Relaxed structures: amorphous SiO2/HfO2 with an oxide layer of 75% Al and 25% Yb

Each slab has the added oxide between SiO2 below and HfO2 above. Learned potentials melted, quenched and relaxed it. DFT then relaxed only its middle, for up to 12 steps.

A slab (Al6Hf24O108Si24Yb2), relaxed in r2SCAN:
164
Lattice="10.5 0 0 0 10.5 0 0 0 29" pbc="T T F"
O 8.038 7.598 5.428
O 1.297 8.131 5.514
O 9.515 9.741 5.451
O 1.614 5.299 5.631
O 1.598 0.231 5.678
O 8.597 4.931 5.814
O 2.584 2.646 5.928
O 6.602 9.758 5.907
Si 0.568 9.525 6.011
Si 8.099 9.102 6.058
O 4.185 0.449 6.389
O 0.085 3.268 6.426
Si 1.607 3.85 6.436
Si 8.619 6.443 6.392
Si 1.216 6.733 6.354
Si 2.69 1.112 6.511
O 10.165 6.702 6.794
Si 9.147 3.828 6.889
Si 5.559 10.349 7.047
O 7.977 2.748 7.055
O 0.426 9.484 7.638
O 2.138 6.81 7.69
O 8.351 9.051 7.67
O 6.371 1.012 7.794
O 7.773 6.522 7.765
O 2.039 4.202 7.954
O 2.243 1.185 8.08
O 9.152 0.88 8.255
Si 7.746 1.691 8.251
O 5.19 9.317 8.279
O 9.245 4.48 8.398
Si 9.56 9.828 8.425
Si 2.451 5.575 8.702
Si 8.066 5.465 8.945
O 4.051 5.562 8.948
O 6.657 4.666 9.025
Si 2.64 1.144 9.649
O 4.187 0.725 9.78
Si 5.058 9.857 9.823
O 7.53 2.067 9.857
Si 5.295 5.131 9.879
O 9.703 9.337 9.938
O 1.992 5.271 10.248
O 8.645 6.297 10.152
O 2.378 2.612 10.267
O 1.839 0.095 10.587
O 6.416 10.327 10.567
O 4.411 8.675 10.676
O 4.477 4.045 10.837
O 5.724 6.387 10.79
Si 2.841 3.971 10.947
Si 7.246 1.093 11.152
Si 9.403 9.513 11.52
Si 9.128 6.622 11.637
O 8.591 0.394 11.722
Si 4.793 7.436 11.661
O 0.198 6.489 11.841
O 8.672 8.147 12.023
O 3.412 6.736 12.069
Si 1.623 0.023 12.212
Al 1.825 6.122 12.301
O 2.201 4.259 12.423
O 0.245 9.684 12.392
O 6.614 1.86 12.461
O 8.344 5.466 12.493
O 1.476 1.564 12.718
O 5.678 7.865 12.925
O 2.713 9.812 13.141
O 10.347 4.263 13.933
Si 8.723 4.751 13.875
Hf 1.473 2.974 14.01
O 1.612 6.494 14.049
Si 6.925 2.139 14.06
O 7.744 3.551 14.173
O 7.842 0.969 14.678
Al 0.197 5.849 14.839
Yb 5.85 7.746 14.91
Al 2.998 9.863 14.851
O 2.981 3.834 15.023
O 8.94 5.971 14.955
O 5.663 2.323 15.058
O 3.19 1.075 15.306
O 0.41 1.818 15.3
O 3.863 8.356 15.276
Al 4.041 2.569 15.646
Yb 3.027 6.29 15.632
O 5.273 5.896 15.927
O 1.48 9.644 15.93
Al 7.955 0.001 16.061
O 6.725 9.256 16.15
Si 0.541 0.508 16.152
O 1.058 5.537 16.277
O 9.649 10.161 16.484
O 4.391 3.133 17.372
O 7.487 0.664 17.699
O 1.023 0.828 17.716
O 2.199 7.354 17.689
O 4.832 0.324 17.84
Hf 6.016 5.724 17.777
O 7.33 7.279 17.799
O 10.121 7.272 17.835
O 9.979 3.773 17.946
O 7.009 3.872 17.864
O 4.857 7.532 17.874
Hf 0.772 8.875 17.867
Hf 5.95 2.086 18.128
O 1.877 3.735 18.056
Hf 5.985 9.117 18.1
Hf 0.67 5.461 18.204
Al 0.697 2.427 18.523
O 4.457 5.437 19.068
O 9.763 9.273 19.236
Hf 3.395 3.728 19.272
Hf 8.496 3.898 19.307
Hf 8.64 7.337 19.286
Hf 3.423 7.353 19.288
Hf 3.438 0.345 19.379
Hf 8.646 0.416 19.398
O 1.98 9.193 19.531
O 9.772 2.008 19.55
O 9.674 5.602 19.624
O 4.582 2.086 19.669
O 4.491 9.155 19.687
O 7.247 9.181 19.716
O 2.009 2.008 19.795
O 7.218 2.109 19.791
O 7.201 5.64 19.761
O 2.019 5.697 19.779
O 3.128 0.372 21.409
O 8.379 0.372 21.413
O 3.126 3.872 21.411
O 8.378 3.872 21.415
O 3.129 7.372 21.408
O 8.38 7.371 21.413
O 0.6 0.372 21.602
O 5.851 0.372 21.606
O 0.599 3.873 21.606
O 5.848 3.87 21.605
O 0.6 7.373 21.605
O 5.853 7.371 21.605
Hf 1.714 2.123 21.892
Hf 6.966 2.122 21.898
Hf 1.714 5.624 21.892
Hf 6.965 5.62 21.896
Hf 1.716 9.122 21.89
Hf 6.967 9.122 21.895
Hf 4.379 0.37 22.995
Hf 9.631 0.371 22.996
Hf 4.378 3.87 22.996
Hf 9.629 3.871 22.999
Hf 4.379 7.371 22.992
Hf 9.63 7.372 22.998
O 0.277 2.12 23.419
O 3.083 2.124 23.367
O 5.525 2.121 23.422
O 8.335 2.124 23.373
O 0.276 5.622 23.42
O 3.082 5.626 23.366
O 5.524 5.62 23.418
O 8.333 5.623 23.372
O 0.277 9.122 23.418
O 3.084 9.125 23.365
O 5.525 9.12 23.418
O 8.334 9.124 23.37

A slab (Al6Hf24O108Si24Yb2), relaxed in r2SCAN:
164
Lattice="10.5 0 0 0 10.5 0 0 0 29" pbc="T T F"
O 6.117 7.909 5.442
O 3.55 8.438 5.38
O 8.722 7.001 5.613
O 0.806 8.001 5.574
O 2.307 5.9 5.821
O 5.354 0.035 6.039
Si 2.321 7.546 6.002
O 6.654 5.325 6.082
Si 4.986 8.916 6.067
Si 7.18 6.887 6.172
O 6.625 2.439 6.444
Si 10.06 7.42 6.479
O 7.717 10.283 6.908
Si 6.469 0.862 6.964
O 0.992 3.598 7.015
Si 6.401 3.985 7.025
Si 1.484 5.181 7.07
O 0.138 6.085 7.239
O 9.618 8.591 7.53
O 4.889 4.062 7.594
O 2.421 7.739 7.617
O 7.299 7.582 7.658
O 4.834 8.659 7.673
Si 8.091 9.01 7.895
O 7.447 4.266 8.224
O 2.571 5.163 8.296
Si 1.266 2.675 8.35
O 0.709 1.144 8.462
O 2.889 2.609 8.541
Si 3.432 8.661 8.467
O 2.777 10.134 8.46
O 6.251 1.048 8.589
Si 3.678 4.028 8.661
Si 1.585 0.135 9.41
O 7.818 9.547 9.38
O 0.588 3.618 9.454
Si 6.744 0.148 9.904
Si 7.378 4.134 9.9
O 3.567 8.153 9.997
O 0.837 9.316 9.977
O 4.088 4.567 10.103
O 6.154 3.16 10.486
O 7.028 5.594 10.535
O 5.467 9.832 10.506
O 8.783 3.603 10.553
O 2.154 0.909 10.696
Si 10.372 3.792 10.869
Si 4.617 8.623 11.115
O 7.471 0.863 11.168
Si 4.8 3.719 11.27
O 9.535 7.886 11.265
Si 0.439 8.565 11.341
O 0.116 5.241 11.533
O 5.424 7.373 11.65
O 3.625 2.727 11.781
O 0.716 2.769 11.822
Si 2.155 1.985 11.899
Si 6.313 6.031 11.947
O 1.613 7.359 11.962
O 5.332 4.776 12.381
O 3.763 9.285 12.46
Si 0.964 5.957 12.707
O 0.691 9.44 12.705
Si 7.287 0.734 12.8
O 5.651 0.633 12.989
O 7.338 6.388 13.098
Yb 8.744 7.868 13.181
Al 2.159 8.641 13.245
O 2.114 1.242 13.31
O 2.134 5.104 13.34
O 7.806 9.821 13.393
O 7.828 2.083 13.552
Si 4.712 10.058 13.696
O 10.447 6.528 13.863
O 5.4 8.759 14.382
O 3.853 0.264 14.82
Si 2.775 1.5 14.786
O 3.424 2.946 14.795
Al 2.912 4.596 14.835
O 2.69 8.088 14.761
Al 7.816 3.086 14.928
O 4.195 5.729 15.239
O 8.497 8.262 15.337
Al 6.887 9.033 15.321
O 8.566 4.482 15.652
O 1.736 1.12 15.914
Hf 4.173 7.496 15.912
Yb 10.25 5.97 15.977
O 6.874 0.074 16.073
O 1.561 4.605 16.071
O 6.804 2.745 16.292
Al 9.46 9.246 16.415
O 9.585 0.488 16.615
O 6.145 7.894 16.577
O 0.314 8.124 16.595
Al 0.701 0.893 17.216
Hf 7.323 1.155 17.569
O 3.435 9.042 17.56
Hf 7.473 4.234 17.662
O 3.355 6.495 17.675
O 8.783 2.723 17.828
O 3.528 2.938 17.752
O 8.69 6.071 17.767
O 8.401 9.145 17.906
Hf 1.965 4.115 18.02
O 0.866 6.042 17.972
Hf 1.717 7.978 18.085
O 0.867 2.346 18.219
Hf 7.169 7.477 18.247
O 6.115 5.664 18.402
O 0.81 10.021 18.418
O 5.67 0.498 18.681
O 6.359 2.917 18.747
Hf 4.534 2.396 19.284
Hf 4.326 9.617 19.258
Hf 4.401 6.246 19.358
O 5.634 8.004 19.401
Hf 9.823 2.749 19.481
Hf 9.955 6.027 19.458
Hf 9.675 9.456 19.467
O 0.603 4.33 19.672
O 0.423 7.843 19.655
O 8.808 0.84 19.764
O 3.448 4.427 19.78
O 8.533 4.385 19.814
O 3.345 0.803 19.897
O 8.433 7.712 19.931
O 3.113 7.855 19.89
O 4.43 2.593 21.525
O 9.68 2.591 21.523
O 4.431 6.082 21.523
O 9.68 6.088 21.523
O 4.434 9.583 21.519
O 9.686 9.585 21.523
O 1.9 2.586 21.714
O 7.151 2.587 21.717
O 1.902 6.085 21.714
O 7.152 6.085 21.719
O 1.906 9.586 21.721
O 7.157 9.584 21.711
Hf 3.017 0.837 22.004
Hf 8.269 0.837 21.999
Hf 3.021 4.337 22.006
Hf 8.27 4.337 22.005
Hf 3.021 7.834 22.001
Hf 8.272 7.835 22.005
Hf 0.432 2.586 23.108
Hf 5.683 2.586 23.11
Hf 0.434 6.085 23.108
Hf 5.683 6.084 23.111
Hf 0.433 9.585 23.11
Hf 5.685 9.583 23.103
O 1.577 0.837 23.533
O 4.386 0.838 23.474
O 6.827 0.833 23.524
O 9.634 0.84 23.476
O 1.581 4.333 23.531
O 4.387 4.343 23.484
O 6.831 4.332 23.535
O 9.638 4.343 23.481
O 1.582 7.833 23.531
O 4.39 7.836 23.473
O 6.832 7.837 23.532
O 9.64 7.838 23.48

A slab (Al6Hf24O108Si24Yb2), relaxed in r2SCAN:
164
Lattice="10.5 0 0 0 10.5 0 0 0 29" pbc="T T F"
O 10.174 3.996 5.412
O 0.719 6.55 5.48
O 10.313 9.225 5.573
O 7.575 3.194 5.714
O 9.475 1.37 5.803
O 2.319 4.42 5.791
O 6.128 1.006 5.89
Si 0.816 5 6.045
Si 9.132 2.937 6.121
O 4.923 3.544 6.065
Si 0.765 8.012 6.184
O 2.261 8.677 6.244
O 4.152 6.164 6.333
Si 6.217 2.586 6.391
Si 10.264 0.127 6.457
O 5.412 8.695 6.467
O 3.888 0.28 6.644
Si 3.755 4.588 6.564
O 1.303 0.606 6.673
Si 5.433 10.312 6.785
Si 2.505 10.096 7.046
Si 4.936 7.294 7.209
O 0.504 5.069 7.643
O 9.269 3.171 7.725
O 6.242 6.45 7.657
O 0.287 7.834 7.728
O 9.679 10.195 7.92
O 6.409 2.52 8.017
O 3.454 4.271 8.127
O 8.171 8.088 8.078
O 6.099 10.469 8.267
Si 9.75 4.507 8.51
O 4.032 7.667 8.514
Si 9.619 8.668 8.478
O 8.523 5.543 8.636
Si 7.463 6.754 8.649
O 2.544 9.824 8.638
Si 6.594 1.3 9.078
O 3.657 1.673 9.415
O 1.635 3.126 9.432
Si 3.225 3.258 9.367
Si 3.313 8.742 9.526
O 8.098 0.886 9.64
O 10.034 4.264 10.081
O 6.804 6.977 10.086
O 9.522 9.058 10.081
O 4.415 9.706 10.335
O 5.862 1.483 10.475
Si 4.379 0.885 10.667
Si 0.729 3.412 10.727
O 3.848 3.962 10.679
O 2.593 7.971 10.748
Si 8.503 10.21 10.69
O 0.321 1.967 11.286
Yb 5.747 8.073 11.361
O 7.196 9.536 11.392
O 1.536 4.214 11.879
O 9.141 0.284 12.134
Si 3.152 4.402 12.099
O 3.99 1.067 12.184
O 3.392 6.007 12.219
Si 2.638 7.438 12.345
Si 9.902 1.704 12.583
O 8.903 2.957 12.668
O 8.783 7.526 13.006
O 3.83 8.361 13.043
O 6.436 2.468 13.097
O 1.251 7.427 13.118
O 3.742 3.556 13.301
O 7.237 5.029 13.323
Al 4.773 2.13 13.375
O 6.261 7.924 13.401
Si 7.594 3.471 13.536
Yb 7.966 9.398 13.553
O 0.21 1.435 13.92
Al 10.248 7.438 13.995
Al 7.815 6.462 14.076
Si 4.889 8.07 14.341
O 9.813 8.948 14.826
O 9.552 5.986 14.851
O 4.544 6.581 14.896
O 4.838 1.534 15.03
O 8.103 3.358 15.096
O 5.034 9.321 15.309
O 7.662 10.457 15.435
Al 0.663 1.815 15.515
O 7.26 7.196 15.602
O 0.552 3.504 16.043
Al 3.799 2.39 16.139
O 3.751 4.152 16.149
Hf 9.226 4.503 16.179
Si 3.946 5.766 16.177
Al 9.171 9.84 16.184
O 2.231 1.501 16.3
O 2.533 6.54 16.463
Hf 6.013 0.245 16.557
O 10.361 0.594 16.587
O 5.024 6.067 17.438
O 4.754 1.706 17.492
O 7.939 5.383 17.511
Hf 7.013 7.25 17.506
O 8.582 8.809 17.495
O 9.467 3.05 17.828
O -0.001 5.509 17.754
O 5.789 9.021 17.768
Hf 1.315 0.29 18.037
O 0.736 8.805 17.956
O 7.381 1.006 18.055
Hf 1.023 3.692 18.129
Hf 1.517 6.909 18.111
O 2.427 5.006 18.698
O 3.089 10.231 18.677
O 2.063 2.097 18.867
Hf 8.554 2.03 19.226
O 3.09 7.414 19.184
Hf 4.054 1.774 19.338
Hf 8.979 5.241 19.34
Hf 4.25 5.551 19.324
O 8.155 7.163 19.323
Hf 9.543 8.677 19.264
Hf 4.489 8.916 19.315
O 10.295 0.23 19.528
O 4.838 3.641 19.702
O 7.783 3.723 19.787
O 0.178 7.111 19.82
O 5.485 7.136 19.832
O 5.267 0.244 19.898
O 0.067 3.85 19.87
O 4.094 1.946 21.441
O 9.345 1.948 21.446
O 4.085 5.432 21.444
O 9.335 5.433 21.446
O 4.092 8.936 21.443
O 9.344 8.936 21.444
O 1.368 1.938 21.636
O 6.619 1.942 21.639
O 1.362 5.435 21.64
O 6.611 5.441 21.645
O 1.369 8.933 21.633
O 6.614 8.937 21.64
Hf 0.255 0.185 21.926
Hf 5.504 0.191 21.928
Hf 0.245 3.685 21.932
Hf 5.498 3.689 21.931
Hf 0.25 7.184 21.929
Hf 5.498 7.188 21.931
Hf 2.836 1.937 23.024
Hf 8.087 1.941 23.029
Hf 2.831 5.433 23.028
Hf 8.082 5.438 23.032
Hf 2.835 8.933 23.024
Hf 8.085 8.938 23.026
O 4.126 0.189 23.392
O 9.378 0.19 23.393
O 4.122 3.687 23.402
O 9.372 3.689 23.407
O 4.123 7.186 23.399
O 9.375 7.186 23.397
O 1.687 0.183 23.451
O 6.938 0.189 23.454
O 1.681 3.684 23.458
O 6.931 3.689 23.46
O 1.683 7.186 23.456
O 6.933 7.192 23.461

A slab (Al6Hf24O108Si24Yb2), relaxed in r2SCAN:
164
Lattice="10.5 0 0 0 10.5 0 0 0 29" pbc="T T F"
O 3.506 0.895 5.338
O 6.03 0.002 5.466
O 0.724 1.404 5.489
O 8.492 1.073 5.566
O 3.828 8.836 5.777
Si 4.524 10.298 6.002
Si 2.151 1.126 6.221
Si 9.848 1.529 6.346
O 1.508 7.546 6.339
Si 7.138 0.727 6.411
O 7.426 4.479 6.395
O 4.62 3.964 6.451
O 1.972 4.996 6.548
O 9.909 5.659 6.629
O 9.697 3.078 6.753
Si 2.565 8.672 6.822
O 1.912 10.171 6.943
O 6.497 2.115 6.982
Si 0.924 6.165 7.013
O 2.488 2.455 7.117
Si 6.124 3.7 7.054
Si 3.104 3.962 7.118
Si 8.919 4.444 7.101
O 4.598 0.019 7.64
O 7.571 10.186 7.595
O 9.974 0.565 7.659
O 3.237 8.404 8.296
Si 8.942 10.105 8.477
O 6.092 4.233 8.597
O 3.309 4.565 8.583
O 0.801 6.593 8.582
O 8.658 4.427 8.719
O 9.435 8.549 8.712
Si 4.135 9.627 8.925
Si 4.689 4.655 9.454
Si 10.431 7.536 9.599
O 5.351 8.784 9.62
O 7.122 6.699 9.693
O 8.525 0.108 9.897
O 3.492 0.201 9.929
Si 8.247 5.532 9.939
O 4.698 6.159 10.018
O 9.536 6.412 10.355
Si 5.76 7.355 10.354
O 4.521 3.576 10.642
O 0.81 8.345 10.694
O 7.6 2.251 10.933
Si 7.922 0.718 11.184
O 7.787 4.737 11.303
Si 3.018 0.459 11.438
O 1.42 0.829 11.377
O 5.74 7.685 11.923
Si 7.463 3.381 12.091
O 6.87 10.453 12.125
O 9.224 0.568 12.22
O 3.899 1.591 12.191
Si 4.46 3.16 12.198
Al 1.513 8.573 12.269
O 3.116 9.528 12.255
Si 0.341 0.697 12.56
O 6.001 3.223 12.746
O 3.653 4.131 13.159
O 8.452 3.011 13.335
O 1.554 7.225 13.292
Yb 5.203 9.105 13.309
O 0.598 9.78 13.328
O 0.411 2.029 13.462
O 8.475 8.661 13.59
Al 7.958 10.344 13.605
Si 9.547 2.314 14.309
O 6.506 10.467 14.588
O 9.111 0.731 14.766
Al 3.895 4.612 14.803
Si 1.485 6.702 14.79
Si 7.832 7.767 14.769
O 6.199 7.856 14.858
O 8.165 6.189 14.989
O 0.398 5.591 15.084
O 2.993 6.137 15.15
O 3.794 8.988 15.202
Hf 10.454 9.679 15.522
O 1.663 0.17 15.639
O 9.779 3.133 15.613
O 5.36 5.319 15.557
O 3.699 3.265 15.834
O 1.063 8 15.807
O 8.584 8.552 16.034
Al 9.809 4.795 16.134
Al 6.964 5.553 16.109
Si 3.116 10.154 16.142
Al 6.153 0.258 16.237
O 4.419 0.64 16.348
Yb 4.5 7.237 16.311
O 6.594 1.805 16.956
O 8.163 4.593 16.965
Hf 4.457 2.586 17.441
O 6.574 6.74 17.471
O 2.826 9.471 17.635
O 6.578 9.624 17.573
O 10.224 9.748 17.6
O 0.175 4.581 17.689
O 2.649 1.559 17.815
O 2.856 6.878 17.775
O 9.906 7.105 17.867
Hf 8.148 8.119 18.033
O 9.854 2.005 18.072
Hf 7.934 2.816 18.087
Hf 1.22 8.053 18.105
Hf 1.23 2.868 18.357
O 6.006 3.801 18.391
O 3.158 3.906 18.436
O 4.751 1.333 19.215
Hf 2.933 0.191 19.332
Hf 9.888 0.372 19.324
Hf 6.525 5.494 19.302
Hf 2.848 5.607 19.343
Hf 9.949 5.579 19.335
Hf 6.251 0.049 19.381
O 7.906 1.296 19.439
O 8.15 6.674 19.531
O 8.283 4.101 19.723
O 4.719 6.072 19.657
O 1.122 6.705 19.653
O 1.221 9.337 19.733
O 8.254 9.318 19.686
O 1.151 1.364 19.751
O 1.085 4.139 19.907
O 4.634 9.376 19.859
O 2.916 5.214 21.438
O 6.421 5.213 21.434
O 9.931 5.213 21.438
O 2.925 10.463 21.446
O 6.428 10.464 21.448
O 9.929 10.465 21.442
O 2.928 2.687 21.639
O 6.432 2.688 21.636
O 9.93 2.687 21.641
O 2.923 7.938 21.64
O 6.425 7.937 21.631
O 9.924 7.939 21.634
Hf 1.178 3.804 21.927
Hf 4.678 3.803 21.92
Hf 8.181 3.802 21.923
Hf 1.174 9.055 21.927
Hf 4.675 9.055 21.93
Hf 8.176 9.055 21.926
Hf 2.929 1.218 23.03
Hf 6.431 1.22 23.03
Hf 9.93 1.216 23.03
Hf 2.921 6.465 23.024
Hf 6.423 6.468 23.019
Hf 9.924 6.469 23.023
O 4.682 2.367 23.449
O 1.175 5.175 23.4
O 4.671 5.174 23.389
O 8.174 5.177 23.39
O 1.177 10.424 23.402
O 4.678 10.425 23.403
O 8.183 10.425 23.4
O 1.181 2.367 23.457
O 8.179 2.368 23.456
O 1.17 7.617 23.453
O 4.676 7.615 23.452
O 8.171 7.617 23.451

A slab (Al6Hf24O108Si24Yb2), relaxed in r2SCAN:
164
Lattice="10.5 0 0 0 10.5 0 0 0 29" pbc="T T F"
O 3.889 1.062 5.545
O 4.682 3.587 5.461
O 5.248 6.187 5.538
O 7.399 4.626 5.573
O 4.439 8.883 5.635
O 2.062 2.992 5.898
O 0.279 1.008 5.977
Si 5.783 4.693 5.956
O 9.86 3.636 6.149
Si 3.622 2.554 6.184
O 8.658 9.953 6.234
O 9.553 6.292 6.307
Si 5.192 7.603 6.333
Si 4.602 10.347 6.342
O 6.201 0.14 6.51
Si 0.587 2.57 6.469
Si 8.778 4.847 6.473
O 6.732 8.081 6.61
O 0.325 8.695 6.744
Si 10.162 10.208 6.775
Si 7.301 9.563 7.012
Si 10.303 7.266 7.398
O 5.727 4.439 7.549
O 4.367 7.405 7.703
O 3.867 2.398 7.803
O 4.069 10.345 7.887
O 8.222 4.952 8.02
O 1.017 6.368 8.014
O 0.714 2.523 8.085
O 10.142 0.188 8.329
O 9.318 7.638 8.642
O 7.586 9.566 8.615
Si 6.739 4.906 8.706
Si 4.22 1.172 8.829
Si 10.347 1.604 9.096
O 8.811 2.185 9.11
Si 4.479 6.776 9.177
O 3.257 5.743 9.359
Si 1.636 5.811 9.431
O 5.954 6.158 9.371
Si 8.475 8.627 9.62
O 5.569 1.232 9.782
O 1.164 4.335 9.818
O 6.853 3.848 9.884
O 3.048 1.088 9.966
O 4.245 8.043 10.143
Si 8.161 3.035 10.332
O 0.417 1.928 10.566
O 7.521 7.749 10.582
O 1.173 6.724 10.696
O 9.411 9.479 10.657
O 9.304 4 10.927
Si 0.375 3.532 10.973
Si 6.186 1.221 11.324
O 1.381 10.153 11.344
O 7.595 2.019 11.426
Si 2.695 0.585 11.47
Si 4.117 8.389 11.692
Si 10.475 9.635 11.896
O 3.891 9.985 11.939
O 6.679 10.265 11.878
Si 7.001 7.423 12.076
Si 1.409 7.106 12.253
O 0.884 3.754 12.428
O 2.926 7.62 12.412
O 5.496 8.017 12.417
O 5.223 1.772 12.492
O 2.614 1.66 12.63
O 0.29 8.209 12.579
O 7.071 5.964 12.684
O 9.681 0.003 13.023
Al 8.017 9.936 12.986
O 7.957 8.192 13.166
O 1.315 6.019 13.432
Al 3.918 2.363 13.562
Al 0.035 4.364 13.781
Yb 5.311 10.242 13.94
O 4.025 3.926 14.267
Al 7.764 6.362 14.301
O 9.538 2.923 14.409
O 9.274 5.444 14.401
O 7.386 0.079 14.467
O 4.333 1.306 14.958
Al 2.093 5.906 15.014
O 4.224 8.889 15.03
O 6.846 4.852 15.069
O 1.146 4.405 15.2
Yb 9.034 1.029 15.34
O 3.716 6.165 15.705
Hf 8.547 3.998 15.793
Hf 5.021 4.649 15.782
O 7.589 7.242 15.841
O 1.468 7.123 16.135
O 2.07 2.206 16.201
O 7.578 2.299 16.224
Si 1.102 3.42 16.504
Hf 3.42 8.148 16.565
Hf 3.813 1.423 16.921
O 10.086 3.028 16.952
O 2.82 10.092 17.145
O 4.805 3.284 17.288
O 8.718 0.271 17.396
O 9.067 5.303 17.435
O 5.97 5.583 17.514
O 1.66 4.542 17.597
O 5.684 0.618 17.654
Hf 7.612 6.8 17.71
Al 7.318 1.408 17.822
Hf 0.639 6.668 17.945
O 4.847 8.224 17.901
O 9.614 7.895 18.072
O 1.964 7.989 18.567
O 2.835 1.839 18.71
O 7.454 2.955 18.767
Hf 5.751 4.291 19.001
O 7.326 8.359 18.953
Hf 5.684 9.583 19.041
Hf 9.012 9.61 19.009
Hf 2.155 9.923 19.051
Hf 9.257 4.006 19.151
Hf 2.153 3.552 19.312
O 0.301 2.903 19.548
O 0.31 10.452 19.54
O 7.391 0.318 19.569
O 3.877 4.829 19.565
O 7.441 5.418 19.59
O 0.26 5.543 19.595
O 3.957 10.347 19.716
O 2.126 4.182 21.236
O 5.625 4.182 21.235
O 9.12 4.184 21.238
O 2.136 9.432 21.232
O 5.637 9.432 21.237
O 9.131 9.434 21.233
O 2.128 1.462 21.426
O 5.63 1.46 21.433
O 9.129 1.464 21.43
O 2.13 6.711 21.43
O 5.632 6.711 21.432
O 9.131 6.712 21.431
Hf 0.379 0.349 21.712
Hf 3.879 0.348 21.716
Hf 7.38 0.347 21.719
Hf 0.379 5.598 21.719
Hf 3.88 5.598 21.717
Hf 7.379 5.597 21.72
Hf 2.126 2.933 22.819
Hf 5.626 2.935 22.821
Hf 9.126 2.934 22.823
Hf 2.133 8.186 22.818
Hf 5.634 8.185 22.822
Hf 9.133 8.185 22.82
O 0.378 1.786 23.243
O 3.874 1.79 23.242
O 7.378 1.787 23.247
O 0.371 4.229 23.192
O 3.875 4.232 23.193
O 7.369 4.229 23.196
O 0.383 7.039 23.246
O 3.881 7.041 23.242
O 7.383 7.037 23.247
O 0.382 9.481 23.185
O 3.884 9.483 23.193
O 7.385 9.481 23.195

A slab (Al6Hf24O108Si24Yb2), relaxed in r2SCAN:
164
Lattice="10.5 0 0 0 10.5 0 0 0 29" pbc="T T F"
O 6.951 3.549 5.405
O 6.337 0.711 5.475
O 8.089 6.135 5.731
O 4.456 2.57 5.776
O 9.718 8.455 5.788
Si 6.037 2.273 5.917
O 1.895 8.942 5.939
O 7.079 8.586 5.957
O 0.237 0.528 6.082
Si 8.378 7.651 6.323
O 2.039 2.406 6.412
Si 7.242 4.876 6.377
Si 0.393 9.435 6.381
O 4.548 9.423 6.447
Si 6.135 9.835 6.396
O 3.613 6.975 6.467
O 5.799 5.492 6.771
Si 3.227 8.515 6.794
O 9.952 2.892 6.903
Si 0.662 1.818 6.988
Si 3.451 2.865 7.031
O 3.433 4.455 7.313
Si 4.321 5.8 7.337
O 6.229 2.314 7.514
O 8.01 4.345 7.722
O 8.595 7.397 7.91
O 6.647 10.227 7.894
O 0.296 9.447 7.994
Si 8.977 3.139 8.186
O 3.767 2.085 8.449
O 2.76 8.645 8.368
Si 6.831 1.205 8.515
O 0.946 1.65 8.599
O 8.358 1.677 8.617
O 4.397 6.359 8.834
Si 1.286 8.733 9.056
O 0.512 7.299 9.232
Si 9.308 7.432 9.399
O 9.555 3.403 9.709
O 1.951 3.828 9.724
O 5.826 1.231 9.82
Si 4.447 2.094 9.904
Si 1.604 2.308 9.932
O 8.997 8.851 10.102
Si 4.062 6.854 10.334
O 1.513 9.584 10.411
O 4.827 3.505 10.48
Yb 1.069 5.535 10.49
O 9.237 6.221 10.47
O 4.782 8.304 10.468
O 2.989 1.473 10.619
O 2.515 6.957 10.643
O 8.768 0.845 10.999
Si 9.481 2.309 11.042
O 0.582 1.964 11.145
O 7.029 4.929 11.167
O 6.843 9.543 11.298
Si 8.428 9.794 11.308
O 4.689 5.89 11.437
Si 5.532 4.53 11.567
Al 2.413 10.468 11.602
Si 5.42 8.982 11.765
O 4.225 10.187 12.121
O 8.836 3.173 12.204
Hf 8.661 5.141 12.224
O 0.238 5.048 12.328
O 9.037 9.345 12.746
O 2.664 4.289 12.943
O 5.463 3.885 13.008
O 1.386 0.061 13.052
O 5.455 8.101 13.105
Si 4.748 0.399 13.646
Si 1.183 4.427 13.57
O 6.323 0.289 13.653
O 3.868 1.717 13.744
Al 10.468 9.646 13.713
Al 3.986 3.506 13.835
O 0.672 2.955 13.919
O 8.473 6.013 14.006
O 2.554 7.529 14.235
Al 4.209 7.918 14.341
Al 1.014 1.386 14.352
O 4.077 9.758 14.667
O 9.974 0.516 14.781
O 0.879 5.418 14.78
Yb 7.636 9.617 14.949
O 10.463 8.581 15.052
O 3.937 4.022 15.442
Si 8.369 6.121 15.629
O 4.816 6.951 15.678
Hf 1.311 7.095 15.693
O 1.822 0.904 15.808
O 7.415 7.483 16.032
O 7.773 4.74 16.23
Al 3.888 5.466 16.273
O 6.157 10.279 16.28
Hf 3.456 10.352 16.515
O 9.657 6.611 16.597
Hf 0.257 10.296 16.733
O 1.935 9.112 16.761
O 8.699 9.736 16.922
O 2.505 6.21 16.974
O 3.868 1.506 17.532
Hf 5.776 7.315 17.47
O 5.103 5.336 17.644
O 4.401 8.901 17.708
O 7.803 2.103 17.818
Hf 7.082 0.171 17.948
O 0.043 1.276 18.058
Hf 7.197 4.17 18.058
Hf 8.784 7.784 18.064
O 7.429 6.189 18.437
O 6.968 8.655 18.547
O 0.073 9.008 18.471
O 5.601 3.483 19.222
O 5.562 0.36 19.314
Hf 9.221 1.926 19.313
Hf 4.14 1.897 19.355
O 4.849 7.127 19.511
Hf 4.509 5.129 19.609
O 8.245 0.293 19.744
O 8.329 3.732 19.677
Si 0.57 8.128 19.733
Hf 4.531 9.156 19.655
O 3.041 0.116 19.814
O 3.084 3.697 19.756
O 9.717 7.23 19.808
O 2.031 7.463 19.784
O 0.884 1.93 21.336
O 6.132 1.93 21.342
O 0.884 5.431 21.337
O 6.133 5.43 21.343
O 0.884 8.929 21.338
O 6.134 8.929 21.342
O 3.411 1.925 21.538
O 8.659 1.925 21.538
O 3.411 5.425 21.536
O 8.66 5.426 21.537
O 3.412 8.925 21.534
O 8.662 8.924 21.538
Hf 2.299 0.175 21.821
Hf 7.548 0.174 21.827
Hf 2.299 3.675 21.821
Hf 7.547 3.675 21.826
Hf 2.298 7.175 21.82
Hf 7.548 7.175 21.826
Hf 4.884 1.924 22.927
Hf 10.136 1.924 22.922
Hf 4.883 5.424 22.926
Hf 10.135 5.425 22.923
Hf 4.883 8.923 22.925
Hf 10.136 8.923 22.924
O 0.931 0.179 23.294
O 3.739 0.174 23.349
O 6.179 0.177 23.299
O 8.991 0.174 23.35
O 0.931 3.676 23.293
O 3.738 3.676 23.348
O 6.18 3.677 23.3
O 8.991 3.675 23.348
O 0.932 7.178 23.295
O 3.738 7.175 23.348
O 6.179 7.178 23.3
O 8.99 7.174 23.351
